Relaxed structures from a DFT study of the aqueous cleavage of the Si-Ge bond of Si(GeH3)(OH)2-GeH3 (a cluster model of SiGe) by HF2⁻; 3 further explicit waters

They can include metastable forms and fragments. Learned potentials proposed many of the starting structures.

The reactants' complex (2 F, 2 Ge, 15 H, 5 O and 1 Si atoms, charge -1, singlet), relaxed in B3LYP-D4 in a continuum of water:
25
pbc="F F F"
O 0.254 -0.182 -1.286
Si -0.954 -0.979 -0.474
O -1.193 -0.337 1.028
Ge -0.181 -3.243 -0.351
Ge -3.052 -0.738 -1.603
F 1.11 2.711 2.633
F 2.042 2.817 0.527
O 1.024 -0.055 2.534
O 2.628 0.166 0.25
O 0.228 2.482 -1.378
H 0.18 0.812 -1.374
H -0.4 -0.257 1.63
H 0.031 -3.851 -1.755
H -1.194 -4.139 0.394
H 1.165 -3.329 0.405
H -4.19 -1.458 -0.847
H -2.985 -1.338 -3.025
H -3.445 0.75 -1.74
H 1.539 2.781 1.663
H 1.684 -0.107 1.802
H 1.004 0.903 2.741
H 1.906 -0.084 -0.363
H 2.535 1.143 0.317
H 0.877 2.675 -0.654
H -0.613 2.857 -1.072

The products' complex (2 F, 2 Ge, 15 H, 5 O and 1 Si atoms, charge -1, singlet), relaxed in B3LYP-D4 in a continuum of water:
25
pbc="F F F"
O 0.929 1.626 -0.919
Si 2.088 0.553 -0.526
O 2.149 -0.762 -1.471
Ge 2.159 0.028 1.799
Ge -1.911 1.348 2.514
F 3.472 1.347 -0.851
F 0.228 -2.341 -1.66
O -1.538 0.753 -1.279
O -1.276 -1.501 0.302
O -1.108 -0.96 -3.428
H -0.02 1.317 -1.05
H 1.368 -1.418 -1.536
H 1.029 -0.946 2.189
H 2.02 1.289 2.674
H 3.499 -0.654 2.151
H -3.165 1.194 1.636
H -1.565 -0.005 3.158
H -2.192 2.38 3.622
H -0.47 -0.626 -4.076
H -1.555 0.023 -0.613
H -1.458 0.266 -2.133
H -0.694 -1.324 1.056
H -0.732 1.827 1.656
H -0.575 -1.532 -2.81
H -0.682 -1.882 -0.401

An intermediate (2 F, 2 Ge, 15 H, 5 O and 1 Si atoms, charge -1, singlet), relaxed in B3LYP-D4 in a continuum of water:
25
pbc="F F F"
O 0.063 0.133 0.935
Si 1.147 -0.448 -0.319
O -0.014 -0.181 -1.55
Ge 1.309 -2.612 0.72
Ge 2.808 1.27 -0.007
F 2.242 -1.128 -1.591
F -3.15 2.104 -0.799
O -0.877 2.759 0.572
O -2.629 -0.188 -1.103
O -2.237 -1.136 1.388
H -0.233 1.065 0.826
H 0.295 -0.456 -2.427
H 0.825 -3.741 -0.232
H 0.511 -2.805 2.037
H 2.775 -2.99 1.064
H 4.091 0.718 0.674
H 2.365 2.469 0.875
H 3.305 1.89 -1.342
H -2.936 1.06 -0.941
H -1.693 2.613 0.044
H -0.269 3.217 -0.027
H -2.645 -0.615 -0.204
H -1.655 -0.196 -1.337
H -1.334 -0.713 1.294
H -2.063 -2.088 1.45

An intermediate (2 F, 2 Ge, 15 H, 5 O and 1 Si atoms, charge -1, singlet), relaxed in B3LYP-D4 in a continuum of water:
25
pbc="F F F"
O -1.644 2.008 -0.423
Si -0.204 1.95 -1.182
O 0.084 0.482 -1.842
Ge 1.665 2.626 0.122
Ge 0.299 -0.967 2.59
F -0.358 3.025 -2.395
F 0.224 -3.273 -1.328
O -2.384 -0.306 0.7
O 1.727 -1.45 -0.8
O -1.791 -1.364 -1.789
H -1.975 1.191 0.044
H 1.25 -0.663 -1.161
H 1.792 1.724 1.362
H 1.494 4.086 0.585
H 2.963 2.521 -0.702
H 1.711 -1.192 1.849
H 0.907 0.077 3.637
H 0.484 -2.237 3.548
H -0.667 -0.192 -1.912
H -3.191 -0.371 1.234
H -1.627 -0.542 1.319
H 0.88 -2.524 -1.091
H 1.717 -1.326 0.175
H -2.125 -1.13 -0.892
H -1.23 -2.153 -1.651
